Relaxed structures: P42/mnm MoO2(100) on I4/mmm Sr4P2O(001)

7 cells of MoO2(100) on 4 of Sr4P2O(001), with [010] along [010]; the film is strained by +1.3% and −2.4% in the plane and +0.8% along its normal. The learned potential PET-MAD placed the film on the substrate, for up to three pairs of terminations. DFT then relaxed up to 6 Å on each side of the interface, with the rest of the substrate held and the rest of the film rigid, and the same atoms of each slab alone.

The strained slab of P42/mnm MoO2(100) alone (35 Mo and 70 O atoms), relaxed in r2SCAN+rVV10:
105
Lattice="4.796 0 0 0 19.1839 0 0 0 25.6" pbc="T T F"
O 0.19 5.225 6.602
O 0.152 10.679 6.678
O 0.07 13.489 6.72
O 0.069 16.144 6.721
O 0.153 18.953 6.676
O 4.701 2.443 6.832
O 4.701 8.009 6.831
Mo 0.465 3.905 7.965
Mo 0.466 6.546 7.962
Mo 0.499 12.082 7.963
Mo 0.498 17.552 7.963
Mo 0.429 1.051 8.056
Mo 0.429 9.398 8.058
Mo 0.436 14.816 8.072
O 1.666 2.489 8.708
O 1.758 5.225 8.676
O 1.668 7.961 8.707
O 1.768 10.73 8.667
O 1.738 13.444 8.69
O 1.737 16.19 8.69
O 1.767 18.903 8.668
O 4.035 3.86 9.317
O 4.039 6.589 9.316
O 4.082 12.074 9.349
O 4.082 17.56 9.348
O 3.95 1.12 9.379
O 3.949 9.331 9.381
O 3.94 14.817 9.405
Mo 2.85 2.588 10.397
Mo 2.851 5.23 10.41
Mo 2.851 7.857 10.396
Mo 2.86 10.842 10.408
Mo 2.865 13.304 10.404
Mo 2.865 16.33 10.404
Mo 2.86 18.793 10.408
O 1.778 1.116 11.327
O 1.779 9.333 11.325
O 1.787 14.817 11.314
O 1.726 3.873 11.389
O 1.724 6.578 11.391
O 1.692 12.074 11.399
O 1.692 17.56 11.399
O 4.14 2.495 11.812
O 4.133 5.225 11.836
O 4.14 7.954 11.812
O 4.13 10.718 11.835
O 4.133 13.433 11.836
O 4.133 16.201 11.835
O 4.13 18.916 11.835
Mo 0.432 1.115 12.858
Mo 0.432 3.855 12.858
Mo 0.432 6.596 12.858
Mo 0.432 9.336 12.858
Mo 0.432 12.077 12.858
Mo 0.432 14.817 12.858
Mo 0.432 17.558 12.858
O 1.487 2.485 13.93
O 1.487 5.225 13.93
O 1.487 7.966 13.93
O 1.487 10.706 13.93
O 1.487 13.447 13.93
O 1.487 16.187 13.93
O 1.487 18.928 13.93
O 3.895 1.112 14.313
O 3.895 3.853 14.313
O 3.895 6.593 14.313
O 3.895 9.334 14.313
O 3.895 12.075 14.313
O 3.895 14.815 14.313
O 3.895 17.556 14.313
Mo 2.81 2.482 15.301
Mo 2.81 5.223 15.301
Mo 2.81 7.963 15.301
Mo 2.81 10.704 15.301
Mo 2.81 13.444 15.301
Mo 2.81 16.185 15.301
Mo 2.81 18.926 15.301
O 1.747 1.113 16.432
O 1.747 3.854 16.432
O 1.747 6.595 16.432
O 1.747 9.335 16.432
O 1.747 12.076 16.432
O 1.747 14.816 16.432
O 1.747 17.557 16.432
O 4.068 2.486 16.907
O 4.068 5.227 16.907
O 4.068 7.967 16.907
O 4.068 10.708 16.907
O 4.068 13.448 16.907
O 4.068 16.189 16.907
O 4.068 18.93 16.907
Mo 0.438 1.114 17.745
Mo 0.438 3.854 17.745
Mo 0.438 6.595 17.745
Mo 0.438 9.335 17.745
Mo 0.438 12.076 17.745
Mo 0.438 14.817 17.745
Mo 0.438 17.557 17.745
O 0.653 2.486 19.059
O 0.653 5.226 19.059
O 0.653 7.967 19.059
O 0.653 10.707 19.059
O 0.653 13.448 19.059
O 0.653 16.188 19.059
O 0.653 18.929 19.059
